Relaxed point defects in SbSe2MgLi5 (Imm2)

Each is one defect in a periodic cell, named by the atoms that it adds and removes. Nearby atoms may have rearranged, and its site needn't be the most stable one. Unless it was free, the lattice is the bulk crystal's, which may come from another functional.

One Se vacancy (Li30Mg6Sb6Se11, charge -1, atomic moments summing to 0.2 μB), loosely relaxed in r2SCAN+rVV10:
53
Lattice="-6.683 -6.5337 -3.1163 -8.9106 0 6.2325 -2.2277 6.5337 -9.3488" pbc="T T T"
Mg -11.122 0.037 -10.843
Se -6.634 2.186 -9.309
Li -8.948 -2.222 -7.862
Li -8.901 2.207 -7.862
Li -11.135 -0.031 -7.804
Li -6.688 0.015 -7.764
Li -4.455 2.171 -7.79
Li -6.661 4.248 -7.753
Sb -8.914 -0.004 -6.257
Se -4.464 4.338 -6.257
Sb -13.37 0.02 -6.237
Se -8.875 4.353 -6.243
Sb -4.538 -0.086 -6.12
Li -13.395 -2.287 -4.67
Li -9.126 -2.28 -4.731
Li -8.814 2.218 -4.655
Li -11.072 4.331 -4.713
Li -6.68 4.299 -4.699
Li -6.672 -4.141 -4.638
Mg -11.13 0.017 -4.637
Mg -15.596 0.05 -4.619
Li -4.556 2.218 -4.635
Li -13.354 2.306 -4.642
Mg -6.81 -0.514 -4.39
Se -2.266 2.196 -3.161
Sb -6.671 -6.476 -3.115
Se -15.619 -2.163 -3.147
Se -11.241 -2.172 -3.147
Se -11.14 2.184 -3.115
Se -6.696 2.162 -3.123
Li -8.913 -2.113 -1.789
Li -11.121 -4.231 -1.561
Li -6.589 -4.13 -1.587
Li -13.395 -2.226 -1.61
Li -4.336 -2.243 -1.644
Li -2.196 0.042 -1.583
Li -6.687 0.076 -1.551
Li -8.91 2.224 -1.628
Li -4.509 2.208 -1.624
Li -11.201 -0.033 -1.539
Li -11.156 4.281 -1.544
Se -13.346 -4.352 -0.051
Se -8.88 -4.277 -0.072
Sb -8.92 0.008 -0.013
Sb -4.436 -0.019 -0.007
Li -13.365 -6.463 1.542
Li -11.085 -4.295 1.498
Li -8.87 -2.258 1.575
Mg -11.147 -0.001 1.604
Mg -6.671 -0.001 1.598
Li -8.923 2.291 1.585
Li -13.222 -2.37 1.669
Se -10.988 -2.154 3.118

One Sb vacancy (Li30Mg6Sb5Se12, charge -3), loosely relaxed in r2SCAN+rVV10:
53
Lattice="-6.683 -6.5337 -3.1163 -8.9106 0 6.2325 -2.2277 6.5337 -9.3488" pbc="T T T"
Se -6.661 2.274 -9.24
Li -11.042 0.027 -8.313
Li -8.955 -2.236 -7.861
Li -6.731 -0.013 -7.863
Li -4.477 2.225 -7.78
Li -8.917 2.307 -7.802
Li -6.463 4.347 -7.69
Sb -13.633 0.002 -6.19
Sb -8.999 0.014 -6.232
Se -8.892 4.378 -6.203
Se -4.453 4.187 -6.131
Mg -11.302 -0.029 -4.717
Li -6.66 4.333 -4.688
Li -6.823 -4.357 -4.586
Li -8.937 -2.275 -4.627
Li -13.512 -2.242 -4.61
Mg -16.136 -0.011 -4.648
Mg -6.745 0.03 -4.633
Li -13.52 2.232 -4.598
Li -4.474 2.225 -4.633
Li -8.996 2.316 -4.625
Li -11.351 4.326 -4.553
Se -2.285 2.203 -3.203
Se -11.171 -2.192 -3.137
Se -6.681 -2.089 -3.117
Se -11.178 2.078 -3.128
Se -6.704 2.193 -3.107
Se -15.562 -2.281 -3.021
Li -2.237 0.023 -1.829
Li -13.374 -2.34 -1.578
Li -8.868 -2.211 -1.573
Li -11.117 -0.036 -1.61
Li -8.925 2.236 -1.58
Li -4.43 2.216 -1.551
Li -10.927 -4.289 -1.471
Li -4.394 -2.181 -1.506
Li -6.508 0.031 -1.527
Li -6.721 -4.15 -1.369
Li -11.193 4.166 -1.413
Se -13.391 -4.4 0.024
Sb -13.39 -0.073 -0.006
Sb -8.83 0.028 0.015
Se -8.923 -4.131 0.109
Sb -4.181 0.035 0.085
Mg -0.798 0.033 0.377
Li -11.124 -4.339 1.523
Mg -11.112 -0.019 1.538
Li -13.413 -2.345 1.608
Mg -6.514 -0.003 1.617
Li -8.889 -2.206 1.682
Li -8.895 2.242 1.67
Se -11.206 -2.21 3.046
Li -7.178 -0.066 4.802

One Sb vacancy (Li30Mg6Sb5Se12, charge -1, atomic moments summing to 0.5 μB), loosely relaxed in r2SCAN+rVV10:
53
Lattice="-6.683 -6.5337 -3.1163 -8.9106 0 6.2325 -2.2277 6.5337 -9.3488" pbc="T T T"
Mg -10.414 0.051 -11.104
Se -6.709 2.233 -9.355
Li -8.915 -2.219 -7.855
Li -11.256 0.009 -7.922
Li -6.718 -0.009 -7.946
Li -8.91 2.227 -7.843
Li -4.506 2.222 -7.836
Li -6.574 4.284 -7.74
Sb -13.62 0 -6.199
Sb -8.988 0.001 -6.24
Se -4.438 4.33 -6.236
Se -8.894 4.355 -6.246
Mg -16.307 -0.028 -4.886
Mg -11.278 -0.021 -4.679
Mg -6.717 0.022 -4.659
Li -4.446 2.282 -4.662
Li -6.697 4.323 -4.71
Li -6.696 -4.365 -4.567
Li -13.493 -2.253 -4.622
Li -8.923 -2.27 -4.643
Li -13.483 2.244 -4.616
Li -8.951 2.279 -4.642
Li -11.153 4.347 -4.58
Se -15.615 -2.248 -3.114
Se -11.167 -2.19 -3.141
Se -6.656 -2.134 -3.13
Se -11.168 2.137 -3.144
Se -6.668 2.189 -3.129
Se -2.203 2.178 -3.132
Li -13.39 -2.268 -1.615
Li -8.916 -2.225 -1.609
Li -4.372 -2.178 -1.56
Li -11.113 -0.016 -1.596
Li -6.537 0.02 -1.563
Li -2.062 0.023 -1.623
Li -8.884 2.205 -1.605
Li -4.418 2.218 -1.588
Li -11.036 -4.266 -1.483
Li -6.679 -4.041 -1.388
Li -11.145 4.057 -1.406
Se -13.372 -4.373 0.001
Se -8.913 -4.302 0.013
Sb -13.374 -0.023 -0.012
Sb -8.832 -0.01 -0.002
Sb -4.204 0.026 0.068
Li -11.147 -4.32 1.534
Li -13.366 -2.287 1.598
Li -8.877 -2.277 1.615
Mg -11.11 -0.008 1.585
Mg -6.551 -0.004 1.583
Li -8.897 2.264 1.614
Se -11.104 -2.177 3.117
Li -6.846 -0.028 4.581

One Sb vacancy (Li30Mg6Sb5Se12, charge -2, atomic moments summing to 0.3 μB), loosely relaxed in r2SCAN+rVV10:
53
Lattice="-6.683 -6.5337 -3.1163 -8.9106 0 6.2325 -2.2277 6.5337 -9.3488" pbc="T T T"
Se -6.665 2.277 -9.261
Li -11.058 0.02 -8.288
Li -8.965 -2.233 -7.837
Li -6.73 -0.006 -7.841
Li -4.484 2.216 -7.784
Li -8.931 2.304 -7.787
Li -6.477 4.344 -7.691
Sb -13.625 0 -6.181
Sb -8.992 0.016 -6.231
Se -8.914 4.389 -6.191
Se -4.448 4.191 -6.15
Mg -11.295 0 -4.704
Li -6.654 4.327 -4.688
Li -6.828 -4.417 -4.645
Li -13.483 -2.251 -4.606
Li -8.955 -2.268 -4.633
Mg -16.09 0.006 -4.588
Mg -6.74 -0.003 -4.627
Li -4.479 2.222 -4.635
Li -13.499 2.255 -4.599
Li -8.977 2.305 -4.63
Li -11.317 4.383 -4.644
Se -2.28 2.196 -3.185
Se -15.573 -2.268 -3.05
Se -11.168 -2.173 -3.137
Se -6.69 -2.167 -3.116
Se -11.17 2.153 -3.131
Se -6.697 2.171 -3.11
Li -2.272 0.003 -1.837
Li -13.371 -2.327 -1.587
Li -8.889 -2.199 -1.573
Li -11.118 -0.013 -1.606
Li -8.897 2.222 -1.593
Li -4.447 2.217 -1.561
Li -10.947 -4.273 -1.47
Li -4.402 -2.177 -1.522
Li -6.52 0.015 -1.526
Li -6.712 -4.148 -1.309
Li -11.173 4.14 -1.347
Se -13.404 -4.398 0.027
Sb -13.39 -0.074 -0.002
Sb -8.835 0.03 0.012
Se -8.917 -4.155 0.082
Sb -4.187 0.039 0.094
Mg -0.904 0.004 0.476
Li -11.117 -4.341 1.525
Mg -11.119 -0.02 1.538
Li -13.411 -2.346 1.606
Li -8.891 -2.214 1.649
Mg -6.523 0.003 1.611
Li -8.904 2.25 1.651
Se -11.204 -2.21 3.048
Li -7.061 -0.032 4.73

One interstitial Se atom (Li30Mg6Sb6Se13, charge -2), loosely relaxed in r2SCAN+rVV10:
55
Lattice="-6.683 -6.5337 -3.1163 -8.9106 0 6.2325 -2.2277 6.5337 -9.3488" pbc="T T T"
Mg -11.022 -0.003 -10.829
Se -6.423 2.333 -9.441
Se -8.91 0.001 -9.308
Li -8.943 -2.066 -7.85
Li -11.042 -0.013 -7.824
Li -6.798 -0.001 -7.833
Li -8.918 2.064 -7.85
Li -4.461 2.234 -7.837
Li -6.711 4.226 -7.802
Se -4.723 4.203 -6.261
Se -8.924 4.295 -6.298
Sb -13.366 0.007 -6.213
Sb -4.479 -0.041 -6.224
Sb -8.899 -0.002 -5.888
Li -6.698 -4.292 -4.823
Li -11.14 4.285 -4.822
Li -13.317 2.317 -4.662
Li -4.488 2.285 -4.672
Li -6.715 4.296 -4.728
Li -13.297 -2.28 -4.646
Mg -15.711 0.008 -4.617
Li -8.904 -2.295 -4.535
Mg -11.18 0.033 -4.533
Mg -6.631 -0.029 -4.507
Li -8.9 2.298 -4.54
Se -15.323 -2.337 -3.177
Se -2.269 2.238 -3.185
Se -11.137 -2.179 -3.1
Se -6.635 -2.24 -3.068
Se -11.132 2.234 -3.072
Se -6.62 2.187 -3.084
Li -13.329 -2.254 -1.618
Li -8.945 -2.218 -1.592
Li -4.411 -2.204 -1.597
Li -2.284 0.02 -1.641
Li -8.848 2.209 -1.595
Li -4.446 2.245 -1.597
Li -6.661 -4.409 -1.475
Li -11.206 -4.232 -1.531
Li -11.141 0.02 -1.542
Li -6.669 -0.011 -1.526
Li -11.128 4.407 -1.472
Se -9.185 -4.198 -0.057
Se -13.387 -4.358 -0.034
Sb -8.916 0 0.01
Sb -4.441 0.032 0.028
Li -11.191 -4.314 1.487
Li -13.37 -2.318 1.592
Li -8.96 -2.287 1.555
Mg -11.152 0.016 1.596
Mg -6.689 -0.022 1.61
Li -8.894 2.29 1.553
Se -11.175 -2.18 3.051
Li -6.652 -0.021 4.612
Sb -8.93 -0.005 5.908

One interstitial Se atom (Li30Mg6Sb6Se13, charge -1, atomic moments summing to 0.5 μB), loosely relaxed in r2SCAN+rVV10:
55
Lattice="-6.683 -6.5337 -3.1163 -8.9106 0 6.2325 -2.2277 6.5337 -9.3488" pbc="T T T"
Mg -11.127 -0.001 -10.769
Se -6.433 2.341 -9.445
Se -8.91 -0.004 -9.27
Li -8.956 -2.172 -7.875
Li -6.705 -0.008 -7.85
Li -8.945 2.17 -7.894
Li -4.454 2.228 -7.853
Li -11.132 -0.008 -7.844
Li -6.716 4.231 -7.793
Se -4.716 4.192 -6.254
Se -8.956 4.322 -6.267
Sb -13.376 0.001 -6.225
Sb -8.91 0.001 -6.053
Li -6.693 -4.286 -4.755
Li -11.142 4.288 -4.754
Li -13.291 -2.303 -4.67
Li -13.312 2.324 -4.676
Li -4.496 2.26 -4.668
Li -6.729 4.283 -4.73
Li -8.894 6.521 -4.698
Li -8.905 -2.307 -4.594
Mg -15.611 0.001 -4.556
Mg -11.189 0.026 -4.588
Mg -6.617 -0.031 -4.576
Li -8.902 2.304 -4.596
Se -15.317 -2.34 -3.176
Se -2.243 2.207 -3.158
Se -11.113 -2.173 -3.148
Se -6.662 -2.215 -3.099
Se -11.102 2.214 -3.108
Se -6.648 2.16 -3.124
Li -13.315 -2.259 -1.621
Li -8.955 -2.21 -1.605
Li -4.406 -2.183 -1.608
Li -11.121 0.019 -1.573
Li -2.277 0.017 -1.587
Li -8.835 2.201 -1.611
Li -4.448 2.226 -1.611
Li -11.21 -4.223 -1.534
Li -6.679 -0.013 -1.549
Li -6.656 -4.328 -1.441
Li -11.122 4.323 -1.421
Se -13.405 -4.368 0.004
Se -9.185 -4.191 -0.045
Sb -13.347 -0.04 -0.011
Sb -8.917 0.004 0.007
Sb -4.456 0.035 0.036
Li -11.199 -4.296 1.503
Li -13.363 -2.3 1.591
Li -8.973 -2.267 1.573
Mg -11.145 0.015 1.59
Mg -6.694 -0.012 1.615
Li -8.881 2.283 1.571
Se -11.151 -2.151 3.085
Sb -8.926 -0.002 6.091

One interstitial Sb atom (Li30Mg6Sb7Se12, charge +1), loosely relaxed in r2SCAN+rVV10:
55
Lattice="-6.683 -6.5337 -3.1163 -8.9106 0 6.2325 -2.2277 6.5337 -9.3488" pbc="T T T"
Se -6.709 2.233 -9.322
Li -8.959 2.165 -7.908
Li -6.704 4.303 -7.885
Li -11.153 -0.066 -7.827
Li -4.504 2.23 -7.803
Li -8.908 -2.238 -7.656
Mg -4.465 6.457 -7.723
Li -6.728 0.05 -7.576
Se -8.907 4.351 -6.661
Sb -17.753 0.01 -6.229
Sb -13.44 -0.011 -6.209
Sb -9.011 0.028 -6.157
Sb -4.471 0.048 -6.161
Se -4.455 4.336 -6.225
Li -6.695 4.238 -4.925
Li -11.143 4.264 -4.949
Li -6.618 -4.265 -4.781
Li -8.955 2.339 -4.748
Li -8.922 -2.299 -4.6
Mg -6.717 0.003 -4.59
Li -13.47 2.342 -4.598
Li -4.417 2.278 -4.592
Mg -11.179 -0.048 -4.513
Li -13.391 -2.362 -4.417
Mg -15.594 -0.01 -4.241
Se -11.307 2.182 -3.157
Se -11.16 -2.195 -3.081
Se -6.691 -2.218 -3.136
Se -6.61 2.173 -3.114
Se -2.185 2.153 -3.068
Sb -8.924 4.631 -3.129
Se -15.617 -2.115 -2.671
Li -4.463 -2.194 -1.675
Li -11.114 -4.271 -1.571
Li -8.931 -2.223 -1.626
Li -2.191 -0.059 -1.648
Li -6.677 -0.004 -1.608
Li -4.405 2.246 -1.63
Li -6.652 -4.195 -1.473
Li -13.361 -2.188 -1.464
Li -11.194 0.033 -1.546
Li -8.914 2.296 -1.531
Li -11.116 4.184 -1.29
Se -13.327 -4.361 -0.067
Se -8.928 -4.413 -0.065
Sb -8.94 0.043 -0.068
Sb -4.369 0.029 -0.085
Li -11.162 -4.304 1.421
Li -8.891 -2.281 1.411
Mg -6.659 0.041 1.406
Li -13.359 -2.267 1.577
Mg -11.122 0.009 1.607
Li -8.913 2.24 1.658
Se -11.133 -2.231 3.044
Li -6.686 0.027 4.316

One interstitial Sb atom (Li30Mg6Sb7Se12, charge +3), loosely relaxed in r2SCAN+rVV10:
55
Lattice="-6.683 -6.5337 -3.1163 -8.9106 0 6.2325 -2.2277 6.5337 -9.3488" pbc="T T T"
Mg -11.111 0.078 -10.763
Se -6.691 2.245 -9.387
Li -8.97 -2.145 -7.876
Li -8.899 2.183 -7.872
Li -4.468 2.251 -7.886
Li -11.157 0.034 -7.77
Li -6.676 0.075 -7.833
Li -6.716 4.111 -7.65
Se -4.526 4.4 -6.258
Sb -8.893 0.013 -6.24
Sb -13.406 0.051 -6.233
Se -8.913 4.218 -6.134
Li -6.701 -4.377 -4.739
Li -8.842 -2.239 -4.706
Li -13.419 -2.119 -4.673
Mg -6.651 -0.08 -4.71
Mg -11.151 0.029 -4.671
Li -4.405 2.322 -4.715
Li -11.179 4.292 -4.668
Li -6.673 4.365 -4.688
Mg -15.65 0.063 -4.635
Li -8.969 2.201 -4.603
Li -13.375 2.3 -4.641
Li -8.969 6.447 -4.568
Se -6.622 -2.292 -3.247
Se -15.681 -2.127 -3.157
Se -2.214 2.213 -3.169
Se -11.044 -2.137 -3.137
Se -6.662 2.085 -3.053
Se -11.184 2.191 -3.142
Li -6.649 -0.396 -1.763
Li -8.825 -2.307 -1.737
Li -4.438 -2.321 -1.738
Li -13.38 -2.113 -1.669
Li -11.16 0.068 -1.66
Li -9.149 2.364 -1.703
Li -4.249 2.352 -1.722
Li -2.211 0.035 -1.642
Li -6.668 -4.252 -1.526
Li -11.252 4.293 -1.534
Li -11.036 -4.119 -1.396
Se -13.376 -4.415 -0.067
Sb -6.687 1.894 -0.146
Se -8.905 -4.276 -0.002
Sb -13.32 0.033 -0.032
Sb -8.828 -0.016 -0.018
Sb -4.521 0.007 0.004
Sb -0.095 -0.004 0.014
Li -11.126 -4.297 1.53
Li -13.318 -2.278 1.507
Mg -11.175 0.049 1.626
Li -8.883 -2.4 1.728
Li -9.022 2.437 1.686
Mg -6.664 -0.25 1.876
Se -11.118 -2.131 3.06

One interstitial Sb atom (Li30Mg6Sb7Se12, charge -1), loosely relaxed in r2SCAN+rVV10:
55
Lattice="-6.683 -6.5337 -3.1163 -8.9106 0 6.2325 -2.2277 6.5337 -9.3488" pbc="T T T"
Mg -11.181 -0.014 -10.817
Sb -2.347 6.329 -9.319
Se -6.748 2.112 -9.031
Li -8.937 -2.189 -7.823
Li -11.214 0.059 -7.76
Li -8.953 2.231 -7.751
Li -4.471 2.245 -7.842
Li -6.731 -0.049 -7.735
Li -6.678 4.271 -7.638
Sb -8.981 0.016 -6.181
Sb -13.456 0.097 -6.183
Se -8.855 4.417 -6.246
Se -4.485 4.379 -6.17
Li -13.621 2.559 -4.766
Li -11.057 4.276 -4.786
Li -6.737 -4.41 -4.718
Li -9.055 -2.305 -4.72
Mg -6.669 0.108 -4.671
Li -4.455 2.317 -4.652
Li -6.716 4.42 -4.695
Li -13.451 -2.204 -4.644
Mg -15.722 0.122 -4.599
Mg -11.222 0.062 -4.603
Li -8.92 2.319 -4.642
Se -11.233 -2.166 -3.167
Se -2.259 2.201 -3.186
Se -6.676 2.312 -3.17
Se -4.862 -3.703 -3.088
Se -15.649 -2.143 -3.141
Se -11.148 2.206 -3.136
Sb -6.918 -2.096 -3.001
Li -13.412 -2.185 -1.677
Li -8.939 2.293 -1.66
Li -11.209 -4.277 -1.584
Li -2.244 -0.117 -1.639
Li -11.147 0.044 -1.622
Li -6.628 0.239 -1.571
Li -4.455 2.25 -1.639
Li -6.806 -4.406 -1.48
Li -9.147 -2.318 -1.455
Li -11.197 4.199 -1.479
Li -4.849 -2.323 -1.118
Se -13.383 -4.34 -0.262
Sb -8.899 0.055 -0.114
Sb -13.342 0.047 -0.024
Sb -4.432 0.02 -0.019
Se -8.991 -4.387 0.051
Li -13.154 -2.191 1.421
Li -11.175 -4.2 1.53
Li -8.765 -2.21 1.502
Mg -6.693 0.007 1.511
Mg -11.064 0.066 1.536
Li -8.916 2.312 1.512
Li -13.466 -6.347 1.558
Se -10.731 -2.039 2.949

One interstitial Sb atom (Li30Mg6Sb7Se12, charge -3), loosely relaxed in r2SCAN+rVV10:
55
Lattice="-6.683 -6.5337 -3.1163 -8.9106 0 6.2325 -2.2277 6.5337 -9.3488" pbc="T T T"
Se -6.665 2.061 -9.403
Li -6.738 -0.21 -7.872
Li -8.877 2.145 -7.855
Li -9.368 -2.255 -7.795
Li -11.158 -0.054 -7.85
Li -4.556 2.088 -7.841
Li -6.838 4.233 -7.808
Sb -8.946 -0.059 -6.296
Se -8.995 4.288 -6.287
Se -4.739 4.28 -6.293
Sb -13.31 -0.098 -6.21
Li -13.098 -2.508 -5.31
Li -6.861 4.261 -4.923
Li -6.574 -4.423 -4.753
Li -8.566 -2.351 -4.79
Li -9.07 2.196 -4.78
Mg -15.638 -0.21 -4.662
Li -11.128 4.236 -4.73
Li -8.911 6.337 -4.674
Mg -6.722 -0.146 -4.626
Li -13.356 2.164 -4.622
Li -4.598 2.18 -4.605
Mg -11.072 -0.191 -4.549
Se -6.897 2.11 -3.541
Se -6.41 -2.328 -3.179
Se -16.573 -2.018 -3.197
Se -11.235 2.1 -3.159
Se -10.131 -2.008 -3.053
Se -2.275 2.157 -3.145
Sb -13.366 -3.335 -3.003
Li -11.602 4.215 -1.692
Li -6.585 -4.385 -1.586
Li -4.367 -2.315 -1.569
Li -2.27 -0.003 -1.579
Li -11.1 -3.797 -1.468
Li -8.321 -2.106 -1.508
Li -11.136 -0.273 -1.545
Li -8.978 2.468 -1.522
Li -6.679 0.882 -1.349
Li -4.224 2.405 -1.088
Li -13.748 -2.511 -0.736
Se -8.789 -4.385 0.003
Sb -4.446 -0.13 -0.021
Sb -13.36 -0.065 0.058
Sb -8.958 -0.038 0.05
Se -13.132 -4.5 0.551
Li -9.191 2.477 1.168
Mg -6.671 0.719 1.44
Li -10.915 -4.357 1.635
Li -8.826 -2.225 1.588
Mg -11.106 -0.024 1.63
Mg -2.298 0.006 1.579
Li -13.162 -2.325 1.813
Se -11.029 -2.22 3.167
Sb -8.971 -0.061 6.166

One interstitial Sb atom (Li30Mg6Sb7Se12, charge +2, atomic moments summing to 0.5 μB), loosely relaxed in r2SCAN+rVV10:
55
Lattice="-6.683 -6.5337 -3.1163 -8.9106 0 6.2325 -2.2277 6.5337 -9.3488" pbc="T T T"
Mg -11.135 0.085 -10.772
Se -6.689 2.232 -9.387
Li -8.981 -2.203 -7.894
Li -8.916 2.181 -7.872
Li -4.458 2.237 -7.898
Li -11.177 0.007 -7.791
Li -6.67 0.032 -7.849
Li -6.745 4.147 -7.687
Li -15.644 -0.052 -7.633
Sb -8.92 -0.033 -6.29
Se -4.526 4.388 -6.304
Sb -13.388 0.011 -6.207
Se -8.935 4.254 -6.166
Mg -6.659 -0.052 -4.795
Li -4.471 2.3 -4.782
Li -6.687 -4.347 -4.652
Li -8.866 -2.258 -4.691
Li -13.397 -2.236 -4.727
Mg -11.132 0.001 -4.661
Li -8.916 2.197 -4.694
Li -11.162 4.3 -4.67
Li -6.681 4.342 -4.74
Mg -15.634 0.031 -4.618
Li -13.365 2.291 -4.642
Se -6.652 2.145 -3.362
Se -15.68 -2.16 -3.154
Se -6.648 -2.219 -3.212
Se -11.15 2.182 -3.16
Se -2.229 2.208 -3.152
Se -11.024 -2.16 -3.132
Li -6.666 -0.166 -1.887
Li -9.024 2.325 -1.779
Li -4.377 2.317 -1.8
Li -8.819 -2.28 -1.701
Li -4.471 -2.282 -1.696
Li -11.121 0.058 -1.667
Li -13.356 -2.196 -1.636
Li -2.215 0.06 -1.616
Li -6.671 -4.243 -1.521
Li -11.226 4.264 -1.531
Li -11.105 -4.138 -1.337
Sb -13.285 -0.012 -0.074
Sb -6.697 1.879 -0.063
Se -8.919 -4.279 0.014
Sb -8.824 0.001 -0.003
Sb -4.526 0.005 0.016
Sb -0.09 -0.012 0.043
Se -13.375 -4.411 0.22
Li -11.146 -4.293 1.61
Li -13.322 -2.253 1.582
Mg -11.16 0.062 1.63
Li -8.879 -2.35 1.704
Li -8.958 2.409 1.764
Mg -6.678 -0.128 1.95
Se -11.113 -2.115 3.103

One interstitial Sb atom (Li30Mg6Sb7Se12, charge -2, atomic moments summing to 0.5 μB), loosely relaxed in r2SCAN+rVV10:
55
Lattice="-6.683 -6.5337 -3.1163 -8.9106 0 6.2325 -2.2277 6.5337 -9.3488" pbc="T T T"
Mg -11.197 0.002 -10.83
Sb -2.382 6.317 -9.297
Se -6.719 2.13 -9.013
Li -8.946 -2.181 -7.824
Li -11.198 0.075 -7.795
Li -4.473 2.24 -7.821
Li -8.955 2.253 -7.808
Li -6.719 -0.032 -7.747
Li -6.688 4.275 -7.686
Se -8.854 4.414 -6.257
Sb -13.345 -0.025 -6.187
Sb -8.987 0.047 -6.234
Sb -4.444 0.034 -6.23
Se -4.482 4.374 -6.19
Li -13.526 2.496 -4.768
Li -11.024 4.305 -4.774
Li -6.669 -4.366 -4.652
Li -9.062 -2.258 -4.706
Mg -6.719 0.091 -4.666
Mg -15.677 0.197 -4.651
Li -8.921 2.322 -4.667
Li -6.694 4.375 -4.723
Li -13.436 -2.236 -4.623
Mg -11.174 0.023 -4.604
Li -4.467 2.311 -4.642
Se -2.288 2.221 -3.171
Se -6.698 2.296 -3.168
Se -11.26 -2.178 -3.142
Se -15.654 -2.124 -3.146
Sb -6.965 -2.074 -3.072
Se -11.133 2.192 -3.139
Li -13.429 -2.179 -1.656
Li -8.934 2.29 -1.658
Li -6.784 -4.356 -1.595
Li -11.209 -4.27 -1.556
Li -2.24 -0.067 -1.613
Li -11.168 0.039 -1.604
Li -6.696 0.171 -1.591
Li -4.474 2.246 -1.625
Li -9.134 -2.237 -1.522
Li -11.189 4.204 -1.47
Li -4.785 -2.343 -1.321
Se -13.424 -4.322 -0.284
Sb -8.936 0.08 -0.082
Se -9.008 -4.358 0.02
Sb -4.457 0.001 -0.024
Li -8.8 -2.204 1.5
Mg -6.716 0.02 1.531
Li -8.948 2.328 1.529
Li -13.437 -6.253 1.628
Li -11.268 -4.168 1.626
Li -13.407 -2.194 1.59
Mg -11.094 0.059 1.575
Se -10.706 -1.99 3.019
Se -13.452 -4.04 3.157

One interstitial Mg atom (Li30Mg7Sb6Se12, charge +1, atomic moments summing to 0.3 μB), loosely relaxed in r2SCAN+rVV10:
55
Lattice="-6.683 -6.5337 -3.1163 -8.9106 0 6.2325 -2.2277 6.5337 -9.3488" pbc="T T T"
Mg -11.157 0.025 -10.837
Se -6.686 2.217 -9.363
Li -8.937 -2.181 -7.851
Li -11.146 0.019 -7.792
Li -6.682 0.036 -7.804
Li -8.902 2.199 -7.849
Li -4.463 2.241 -7.837
Li -15.615 -0.007 -7.719
Li -6.686 4.211 -7.724
Sb -13.374 0.043 -6.218
Sb -8.909 0.005 -6.22
Se -8.91 4.272 -6.172
Se -4.491 4.374 -6.237
Li -6.681 -4.342 -4.717
Li -8.876 -2.25 -4.656
Li -13.391 -2.148 -4.674
Li -4.446 2.301 -4.658
Li -11.155 4.301 -4.693
Li -6.678 4.324 -4.679
Mg -15.624 0.033 -4.617
Mg -11.136 0.017 -4.628
Mg -6.673 -0.015 -4.643
Li -8.928 2.24 -4.61
Li -13.375 2.303 -4.626
Se -6.66 -2.243 -3.182
Se -11.095 -2.163 -3.14
Se -15.643 -2.143 -3.138
Se -11.175 2.193 -3.122
Se -2.21 2.196 -3.143
Se -6.675 2.143 -3.037
Li -6.684 -0.308 -1.667
Li -9.088 2.275 -1.667
Li -4.29 2.265 -1.682
Li -4.435 -2.257 -1.633
Li -13.365 -2.178 -1.601
Li -8.897 -2.241 -1.634
Li -11.136 0.011 -1.583
Li -2.237 -0.006 -1.579
Li -6.684 -4.255 -1.521
Li -11.198 4.291 -1.513
Li -11.086 -4.205 -1.434
Mg -6.681 1.994 -0.162
Se -13.371 -4.382 0.007
Se -8.909 -4.324 -0.009
Sb -13.346 0.017 0.007
Sb -8.853 0.018 0.014
Sb -4.522 0.019 0.015
Sb -0.044 -0.004 0.013
Li -11.145 -4.292 1.533
Li -13.349 -2.281 1.572
Li -8.918 -2.319 1.627
Mg -11.135 0.017 1.61
Li -8.964 2.343 1.663
Mg -6.684 -0.15 1.786
Se -11.128 -2.159 3.095

Se in place of one Li atom (Li29Mg6Sb6Se13, charge +3), relaxed in r2SCAN+rVV10:
54
Lattice="-6.683 -6.5337 -3.1163 -8.9106 0 6.2325 -2.2277 6.5337 -9.3488" pbc="T T T"
Mg -10.952 0.048 -10.591
Se -6.694 2.21 -9.369
Li -8.92 -2.184 -7.881
Li -8.901 2.2 -7.869
Li -4.428 2.229 -7.883
Li -6.657 -0.017 -7.823
Li -11.145 0.021 -7.686
Li -6.69 4.096 -7.648
Se -8.937 4.36 -6.278
Se -4.484 4.37 -6.262
Sb -13.41 0.026 -6.209
Sb -8.842 0 -6.226
Li -6.707 -4.405 -4.798
Li -6.698 4.429 -4.782
Li -8.871 -2.298 -4.703
Li -13.366 -2.238 -4.661
Mg -11.121 -0.001 -4.669
Li -8.892 2.283 -4.683
Li -4.478 2.339 -4.724
Li -11.15 4.269 -4.672
Mg -15.629 -0.008 -4.592
Li -13.349 2.265 -4.606
Li -8.944 6.524 -4.635
Mg -6.64 0.012 -4.517
Se -6.631 -2.351 -3.272
Se -6.655 2.365 -3.264
Se -15.595 -2.218 -3.152
Se -11.098 -2.232 -3.175
Se -11.113 2.161 -3.151
Se -2.243 2.18 -3.157
Li -8.85 -2.31 -1.793
Li -4.461 -2.346 -1.758
Li -8.865 2.339 -1.776
Li -4.486 2.326 -1.766
Li -13.37 -2.225 -1.688
Li -11.215 -0.016 -1.749
Li -2.162 -0.016 -1.634
Li -6.646 -4.235 -1.54
Li -11.149 4.189 -1.531
Li -11.156 -4.11 -1.412
Se -6.696 -0.009 -1.076
Se -13.406 -4.364 -0.077
Se -8.94 -4.263 -0.002
Sb -13.305 -0.009 -0.031
Sb -9.04 0.024 0.009
Sb -4.361 -0.041 0.044
Sb -0.083 -0.013 0.027
Li -11.167 -4.329 1.534
Li -13.385 -2.328 1.508
Li -8.93 -2.384 1.735
Li -8.948 2.433 1.672
Mg -11.355 -0.017 1.8
Mg -6.708 -0.014 1.763
Se -11.126 -2.198 3.11
